Relaxed structures: amorphous Si59Al35Y6 oxide

A learned potential made each cell by melting and quenching, and DFT then relaxed it at 0 K.

A cell of the glass, with its volume free (Al12O63Si21Y2), relaxed in r2SCAN+rVV10:
98
Lattice="10.7568 0 0 0 10.7568 0 0 0 10.7568" pbc="T T T"
Si 1.108 2.251 0.143
Si 9.373 3.477 0.228
O 3.926 0.208 0.343
Si 8.327 0.895 0.342
Al 3.725 9.125 0.332
O 6.658 1.365 0.395
O 3.559 7.37 0.497
Si 8.346 8.783 0.472
Al 3.62 3.792 0.627
O 2.589 2.407 0.888
O 5.275 3.59 0.868
O 9.847 8.294 0.893
O 10.715 3.002 1.041
O 7.969 3.66 1.054
O 1.002 6.696 1.106
Si 6.593 2.861 1.31
Si 2.567 6.598 1.418
O 7.349 8.914 1.663
O 2.997 5.022 1.799
Al 3.024 0.724 1.857
O 8.73 0.839 1.873
Al 10.507 7.311 2.229
O 3.087 9.495 2.158
O 1.46 0.893 2.63
O 9.578 5.946 2.661
O 6.518 2.51 2.875
O 4.115 1.342 3.034
O 2.8 7.055 3.048
O 5.163 8.307 3.201
Al 6.878 8.379 3.233
Si 3.633 8.537 3.39
O 6.426 0.046 3.482
Al 8.188 0.319 3.462
O 7.204 6.7 3.521
Al 2.967 5.303 3.625
O 0.107 8.275 3.618
Si 5.545 1.385 3.709
Si 8.468 5.788 3.831
O 10.123 0.043 3.951
Si 0.668 1.065 3.96
O 8.309 9.26 4.044
O 8.206 4.26 4.214
O 0.142 2.596 4.331
O 1.577 4.779 4.442
Si 9.893 9.226 4.434
O 4.283 5.015 4.62
O 8.293 1.551 4.773
Al 7.14 3.124 4.979
O 3.364 8.719 4.991
O 5.672 2.132 5.125
O 9.137 6.477 5.221
O 1.467 0.592 5.31
Si 0.732 3.749 5.296
Si 5.025 5.473 5.946
O 5.28 7.072 5.904
O 10.033 9.234 6.04
O 6.366 4.591 6.095
Si 4.48 8.467 6.189
O 5.388 9.802 6.254
Si 8.604 1.355 6.371
O 10.682 4.689 6.415
O 1.566 2.885 6.495
Si 9.51 5.855 6.633
Si 1.038 1.282 6.714
O 10.16 1.343 6.807
O 7.928 2.765 6.787
O 7.812 0.088 6.918
O 1.53 8.529 7.137
Si 10.695 8.611 7.338
O 4.145 5.116 7.364
Si 6.446 10.161 7.477
Al 7.245 4.123 7.586
O 10.162 7.069 7.553
O 8.442 5.339 7.684
O 3.882 8.14 7.688
O 1.643 0.579 7.982
O 6.839 8.713 8.03
Y 1.944 4.468 8.2
Si 2.443 8.014 8.394
O 5.795 0.399 8.578
O 6.08 3.923 8.819
O 10.541 9.264 8.817
Si 4.918 5.018 8.902
O 1.767 6.61 8.883
O 5.465 6.429 9.319
Al 1.108 10.392 9.334
Al 6.336 7.893 9.447
O 1.227 3.086 9.519
O 2.404 9.129 9.654
O 3.61 4.489 9.754
Y 10.163 6.808 9.901
O 9.005 2.051 10.171
O 9.707 4.798 10.151
O 7.967 7.603 10.165
Al 5.485 0.172 10.252
O 5.407 9.12 10.387
O 8.342 10.206 10.393
O 0.885 0.663 10.687

A cell of the glass, with its volume free (Al12O63Si21Y2), relaxed in r2SCAN+rVV10:
98
Lattice="11.3096 0 0 0 11.3096 0 0 0 11.3096" pbc="T T T"
O 2.468 0.895 0.063
O 6.871 7.69 0.091
Si 2.876 10.701 0.327
Si 7.991 6.548 0.409
O 8.377 10.501 0.391
O 2.741 7.445 0.507
O 8.388 1.618 0.649
O 1.45 3.123 0.8
O 4.448 10.627 0.759
Si 0.216 4.095 1.038
Al 7.566 9.01 0.971
O 7.746 5.182 1.182
Al 1.556 8.303 1.303
O 1.876 9.979 1.334
O 8.761 7.679 1.546
Al 7.785 0.312 1.862
O 0.849 5.372 1.872
O 6.167 1.076 1.992
O 10.481 3.293 2.035
O 0.028 8.069 2.025
Y 8.071 3.29 2.09
O 6.681 10.005 2.109
Si 5.309 11.01 2.089
Si 9.961 7.624 2.699
O 8.729 0.884 3.169
Si 0.468 5.612 3.424
O 10.217 6.143 3.367
O 4.455 10.846 3.42
Al 10.8 2.973 3.732
O 9.322 8.607 3.799
O 3.678 2.963 4.002
O 6.821 3.272 4.068
O 0.767 4.128 4.139
O 9.249 3.588 4.178
O 1.309 6.624 4.326
O 10.962 1.494 4.67
Al 9.323 0.718 4.762
Al 5.202 2.808 4.751
Al 2.405 3.568 4.989
Al 5.136 10.86 4.996
Si 8.025 3.356 5.2
O 6.378 9.649 5.173
O 2.264 8.664 5.386
Si 9.625 8.973 5.364
O 5.666 1.184 5.494
O 9.659 10.553 5.496
Si 1.144 7.529 5.669
O 10.997 8.228 5.728
O 8.257 1.768 5.782
O 1.358 11.073 5.811
Si 0.651 1.217 6.037
O 1.745 2.336 5.978
O 2.858 4.844 6.043
O 5.311 3.89 6.102
Si 2.455 10.007 6.234
O 4.006 10.446 6.277
O 8 4.313 6.442
O 8.441 8.503 6.38
Si 7.068 9.339 6.586
Al 6.898 1.151 6.795
Si 4.248 4.859 6.825
O 4.73 6.429 6.913
O 1.317 6.841 7.094
O 10.971 1.223 7.269
O 7.023 10.797 7.359
O 6.177 8.445 7.67
O 2.374 9.602 7.826
O 6.81 2.369 8.123
Al 7.476 4.275 8.1
Si 5.596 6.936 8.188
O 4.312 4.336 8.358
O 6.683 5.805 8.546
Y 4.602 9.959 8.546
O 4.747 0.751 8.7
Si 1.012 6.639 8.678
O 10.924 5.835 8.795
Al 10.946 0.911 8.972
O 8.843 4.162 9.172
Si 1.477 9.587 9.205
O 4.598 7.576 9.348
O 0.414 10.708 9.3
Si 5.884 1.667 9.353
O 2.232 5.99 9.438
O 0.821 8.136 9.376
O 9.326 0.694 9.521
Si 9.861 5.199 9.834
O 0.492 2.049 9.924
Si 4.227 3.945 9.916
O 2.915 3.036 9.982
O 6.793 0.584 10.167
O 2.825 9.894 10.167
O 5.487 2.928 10.264
O 9.036 6.446 10.505
Al 3.486 6.63 10.489
Si 8.326 0.573 10.704
Si 1.801 2.246 10.788
O 4.359 5.187 10.897
O 10.693 4.559 11.078

A cell of the glass, with its volume free (Al13O63Si21Y), relaxed in r2SCAN+rVV10:
98
Lattice="10.8599 0 0 0 10.8599 0 0 0 10.8599" pbc="T T T"
Al 4.48 6.553 0.177
O 7.495 9.681 0.246
Al 7.875 6.774 0.768
O 6.204 7.488 0.832
Si 6.051 9.097 0.819
O 9.599 4.773 0.907
O 1.242 5.4 0.949
O 0.96 8.523 0.857
O 3.392 7.577 1.045
Si 8.315 3.815 1.171
O 7.257 5.106 1.343
O 4.687 5.263 1.347
O 4.291 0.833 1.472
Al 4.238 2.631 1.619
Si 0.054 4.771 1.834
Si 2.185 8.236 1.849
O 8.821 7.609 1.926
O 0.306 3.22 2.071
O 5.707 3.179 2.345
Si 5.868 4.777 2.286
O 5.592 9.6 2.329
O 2.828 9.629 2.437
O 2.867 3.02 2.52
Si 4.159 10.467 2.536
O 8.367 3.031 2.574
O 9.749 10.033 2.792
O 1.186 0.973 3.006
Si 1.43 2.534 3.006
Si 8.966 8.677 3.128
O 10.677 5.595 3.182
O 1.619 7.484 3.23
O 7.116 0.825 3.651
O 6.264 5.409 3.711
Al 10.688 0.232 3.786
Si 8.186 1.977 3.824
O 7.56 8.882 3.87
Si 0.326 6.888 3.994
Al 6.411 10.155 4.063
O 4.569 10.832 4.053
O 9.606 1.509 4.344
O 10.007 7.985 4.262
O 1.219 3.251 4.492
O 7.493 3.006 5.038
Al 7.213 4.863 5.018
O 0.543 10.436 5.293
O 2.852 1.431 5.382
O 8.704 5.501 5.533
Si 2.264 2.915 5.649
O 0.437 6.419 5.582
Al 4.321 0.358 5.777
O 3.298 4.13 5.826
O 5.882 9.956 5.862
O 5.388 1.669 6.267
O 5.97 4.309 6.302
Si 6.562 2.688 6.425
Si 10.022 5.723 6.412
Al 1.473 0.542 6.452
O 8.406 9.436 6.497
Y 10.378 9.003 6.657
O 2.971 10.413 6.835
Si 4.415 4.645 6.873
Si 6.892 9.175 6.916
O 1.43 2.394 7.02
O 4.28 6.221 7.064
O 6.447 7.61 7.116
O 10.539 4.472 7.22
O 9.67 6.892 7.537
O 0.14 0.133 7.711
O 7.482 2.615 7.707
Si 5.104 7.286 8.015
O 4.307 8.679 8.073
Al 0.413 3.296 8.173
O 4.304 3.745 8.177
O 6.74 9.743 8.439
Si 3.24 9.838 8.395
O 10.093 2.293 8.966
O 1.949 9.134 9.006
O 3.624 0.37 9.111
Si 10.331 0.681 9.098
Si 9.868 7.084 9.177
O 10.227 8.661 9.204
O 8.667 0.418 9.276
Al 7.896 2.132 9.296
O 1.554 3.872 9.454
O 0.412 6.267 9.483
O 5.313 6.677 9.468
Al 3.438 3.776 9.631
Si 7.254 10.496 9.724
O 6.414 1.045 9.905
O 3.133 5.514 10.101
O 8.61 6.676 10.05
Si 1.51 5.388 10.234
Al 0.711 9.323 10.22
O 0.251 0.145 10.359
Al 4.652 0.749 10.454
O 4.124 2.598 10.694
O 7.973 3.021 10.729
O 5.01 9.814 10.712
